Relaxed structures from a DFT study of I in place of one Pt atom 4.0 Å below the Si-terminated PtSi(011) surface; axes b < a < c

They can include metastable forms, forms that only their symmetry keeps from distorting, and reference structures, such as a clean host or a free molecule. Many lattices were held, and may come from another functional. Learned potentials proposed many of the starting structures, and made any amorphous part.

A slab (1 I, 31 Pt and 32 Si atoms), relaxed in rev-vdW-DF2 with the first 20 atoms held:
64
Lattice="8.9815 0 0 -1.863 8.7861 0 0 0 24.9" pbc="T T F"
Si 0.197 2.176 5.5
Si 5.962 3.749 5.5
Si 3.756 6.569 5.5
Si 0.54 8.143 5.5
Pt 2.426 1.629 6.359
Pt 6.959 1.682 6.359
Pt 5.985 6.022 6.359
Pt 1.537 6.075 6.359
Pt -0.69 4.241 6.709
Pt 3.758 4.189 6.709
Pt -1.664 8.582 6.709
Pt 2.869 8.634 6.709
Si 4.755 2.121 7.567
Si 1.539 3.695 7.567
Si -0.667 6.514 7.567
Si 5.098 8.088 7.567
Si 1.659 0.991 8.597
Si 7.425 2.565 8.597
Si 5.218 5.384 8.597
Si 2.002 6.958 8.597
Pt 3.854 0.464 9.503
Pt 8.395 0.523 9.528
Pt 2.984 4.907 9.527
Pt 7.418 4.875 9.498
Pt 5.218 3.032 9.814
Pt 0.723 3.077 9.774
Pt -0.239 7.43 9.817
Pt 4.284 7.478 9.785
Si 2.977 2.557 10.601
Si 0.745 5.343 10.632
Si 6.522 6.969 10.649
Si 6.18 0.955 10.705
Si -0.147 1.412 11.746
Si 6.611 4.239 11.724
Si 3.427 5.827 11.739
Si 1.18 8.63 11.724
Pt -0.149 3.716 12.552
Pt 4.415 3.736 12.612
Pt 3.4 8.124 12.583
Pt -1.02 8.166 12.7
Pt 2.156 1.929 12.76
Pt 1.207 6.278 12.812
Pt 5.697 6.33 12.819
Pt 6.682 1.849 12.974
Si 4.389 1.449 13.696
Si 2.11 4.17 13.695
Si -1.03 5.8 13.7
Si 5.72 8.571 13.881
Si 7.927 3.073 14.922
Si 4.732 4.744 14.884
Si 2.481 7.577 14.896
Si 1.03 0.378 15.034
Pt 1.214 2.709 15.541
Pt 5.677 2.592 15.61
Pt 0.255 6.946 15.558
Pt 4.769 7.156 15.592
Pt 3.371 0.897 15.753
Pt 2.52 5.231 15.776
Pt 6.96 5.224 15.793
Si 6.957 7.607 16.485
Si 5.714 0.399 16.57
Si 0.24 4.71 16.708
Si 3.451 3.169 16.79
I 7.141 8.531 18.773

A slab (1 I, 31 Pt and 32 Si atoms), relaxed in rev-vdW-DF2 with the first 20 atoms held:
64
Lattice="8.9815 0 0 -1.863 8.7861 0 0 0 24.9" pbc="T T F"
Si 0.197 2.176 5.5
Si 5.962 3.749 5.5
Si 3.756 6.569 5.5
Si 0.54 8.143 5.5
Pt 2.426 1.629 6.359
Pt 6.959 1.682 6.359
Pt 5.985 6.022 6.359
Pt 1.537 6.075 6.359
Pt -0.69 4.241 6.709
Pt 3.758 4.189 6.709
Pt -1.664 8.582 6.709
Pt 2.869 8.634 6.709
Si 4.755 2.121 7.567
Si 1.539 3.695 7.567
Si -0.667 6.514 7.567
Si 5.098 8.088 7.567
Si 1.659 0.991 8.597
Si 7.425 2.565 8.597
Si 5.218 5.384 8.597
Si 2.002 6.958 8.597
Pt 3.854 0.512 9.536
Pt 2.971 4.888 9.48
Pt 7.417 4.863 9.554
Pt 8.465 0.591 9.702
Pt 5.21 3 9.848
Pt 0.732 3.132 9.795
Pt -0.13 7.476 9.787
Pt 4.236 7.493 9.764
Si 6.547 7.021 10.259
Si 2.967 2.582 10.64
Si 0.755 5.372 10.717
Si 6.236 0.977 10.817
Si 6.641 3.946 11.688
Si 3.377 5.83 11.683
Si 0.998 8.636 11.764
Si -0.055 1.424 11.97
Pt 3.276 8.255 12.446
Pt -0.121 3.79 12.683
Pt 4.484 3.863 12.716
Pt 2.261 2.05 12.841
I 6.068 6.785 12.776
Pt 1.279 6.346 12.913
Pt 6.733 1.891 13.18
Pt -0.902 8.474 13.428
Si 4.443 1.483 13.818
Si 2.201 4.242 13.844
Si -0.749 5.817 14.049
Si 7.764 0.223 14.584
Si 2.667 7.696 14.902
Si 4.88 4.711 15.006
Si 8.141 3.271 15.125
Si 1.386 0.559 15.653
Pt 0.44 7.108 15.709
Pt 4.871 7.126 15.728
Pt 5.906 2.731 15.924
Pt 1.495 2.92 15.883
Pt 2.69 5.373 15.893
Pt 3.716 1.02 16.027
Pt 7.081 5.328 16.037
Pt 8.229 1.265 16.632
Si 5.941 0.382 16.949
Si 3.744 3.351 16.991
Si 0.432 4.934 16.968
Si 6.983 7.597 16.981

A slab (1 I, 31 Pt and 32 Si atoms), relaxed in rev-vdW-DF2 with the first 20 atoms held:
64
Lattice="8.9815 0 0 -1.863 8.7861 0 0 0 24.9" pbc="T T F"
Si 0.197 2.176 5.5
Si 5.962 3.749 5.5
Si 3.756 6.569 5.5
Si 0.54 8.143 5.5
Pt 2.426 1.629 6.359
Pt 6.959 1.682 6.359
Pt 5.985 6.022 6.359
Pt 1.537 6.075 6.359
Pt -0.69 4.241 6.709
Pt 3.758 4.189 6.709
Pt -1.664 8.582 6.709
Pt 2.869 8.634 6.709
Si 4.755 2.121 7.567
Si 1.539 3.695 7.567
Si -0.667 6.514 7.567
Si 5.098 8.088 7.567
Si 1.659 0.991 8.597
Si 7.425 2.565 8.597
Si 5.218 5.384 8.597
Si 2.002 6.958 8.597
Pt 7.459 4.827 9.406
Pt 2.933 4.926 9.412
Pt 8.369 0.539 9.476
Pt 3.868 0.424 9.565
Pt 5.178 3.049 9.744
Pt -0.295 7.43 9.791
Pt 0.741 3.073 9.863
Pt 4.378 7.412 9.962
Si 6.166 0.954 10.615
Si 0.728 5.363 10.598
Si 2.953 2.516 10.678
Si 6.557 6.834 10.912
Si 6.555 4.411 11.648
Si -0.153 1.556 11.719
Si 3.37 5.904 11.659
Si 1.184 8.653 11.783
Pt 4.22 3.739 12.38
Pt -1.166 8.166 12.587
Pt 6.578 2.041 12.709
Pt 1.207 6.336 12.724
Pt -0.216 3.849 12.772
Pt 3.444 8.166 12.789
Pt 2.123 1.862 12.961
Si 5.663 8.719 13.626
Si 4.462 1.599 13.836
Si 2.123 4.216 13.785
Si -0.907 6.012 13.909
I 5.378 5.56 14.072
Si 1.267 0.35 14.888
Si 8.017 3.18 15.046
Si 2.762 7.564 15.092
Pt 5.81 2.588 15.746
Pt 1.315 2.689 15.724
Pt 0.368 7.046 15.695
Pt 8.021 0.765 15.803
Pt 3.523 0.844 15.908
Pt 2.592 5.273 15.895
Pt 7.174 5.251 16.268
Pt 4.877 7.089 16.477
Si 5.753 0.448 16.939
Si 0.45 4.736 16.905
Si 4.861 4.667 16.933
Si 7.297 7.708 17.004
Si 3.34 2.935 17.116

A slab (1 I, 31 Pt and 32 Si atoms), relaxed in rev-vdW-DF2 with the first 20 atoms held:
64
Lattice="8.9815 0 0 -1.863 8.7861 0 0 0 24.9" pbc="T T F"
Si 0.197 2.176 5.5
Si 5.962 3.749 5.5
Si 3.756 6.569 5.5
Si 0.54 8.143 5.5
Pt 2.426 1.629 6.359
Pt 6.959 1.682 6.359
Pt 5.985 6.022 6.359
Pt 1.537 6.075 6.359
Pt -0.69 4.241 6.709
Pt 3.758 4.189 6.709
Pt -1.664 8.582 6.709
Pt 2.869 8.634 6.709
Si 4.755 2.121 7.567
Si 1.539 3.695 7.567
Si -0.667 6.514 7.567
Si 5.098 8.088 7.567
Si 1.659 0.991 8.597
Si 7.425 2.565 8.597
Si 5.218 5.384 8.597
Si 2.002 6.958 8.597
Pt 7.456 4.827 9.407
Pt 2.934 4.925 9.419
Pt 8.369 0.535 9.471
Pt 3.87 0.426 9.559
Pt 5.181 3.052 9.742
Pt -0.3 7.432 9.788
Pt 0.738 3.072 9.861
Pt 4.375 7.412 9.961
Si 6.168 0.954 10.606
Si 0.726 5.367 10.593
Si 2.958 2.523 10.669
Si 6.555 6.843 10.92
Si -0.156 1.546 11.716
Si 6.54 4.43 11.653
Si 3.376 5.896 11.668
Si 1.189 8.643 11.775
Pt 4.229 3.738 12.389
Pt -1.165 8.17 12.607
Pt 6.582 2.036 12.695
Pt -0.222 3.848 12.742
Pt 1.198 6.336 12.723
Pt 3.46 8.147 12.773
Pt 2.131 1.865 12.943
Si 5.66 8.715 13.637
Si 4.466 1.556 13.797
Si 2.103 4.216 13.76
Si -0.929 6.007 13.892
I 5.352 5.522 14.164
Si 1.29 0.373 14.902
Si 8.055 3.192 15.033
Si 2.77 7.577 15.078
Pt 5.827 2.57 15.693
Pt 0.372 7.05 15.674
Pt 8.042 0.788 15.805
Pt 1.334 2.696 15.751
Pt 3.55 0.841 15.906
Pt 2.588 5.283 15.865
Pt 7.183 5.232 16.261
Pt 4.893 7.118 16.484
Si 3.566 3.125 16.705
Si 0.458 4.754 16.918
Si 5.779 0.47 16.955
Si 7.333 7.733 16.991
Si 4.989 4.829 17.35
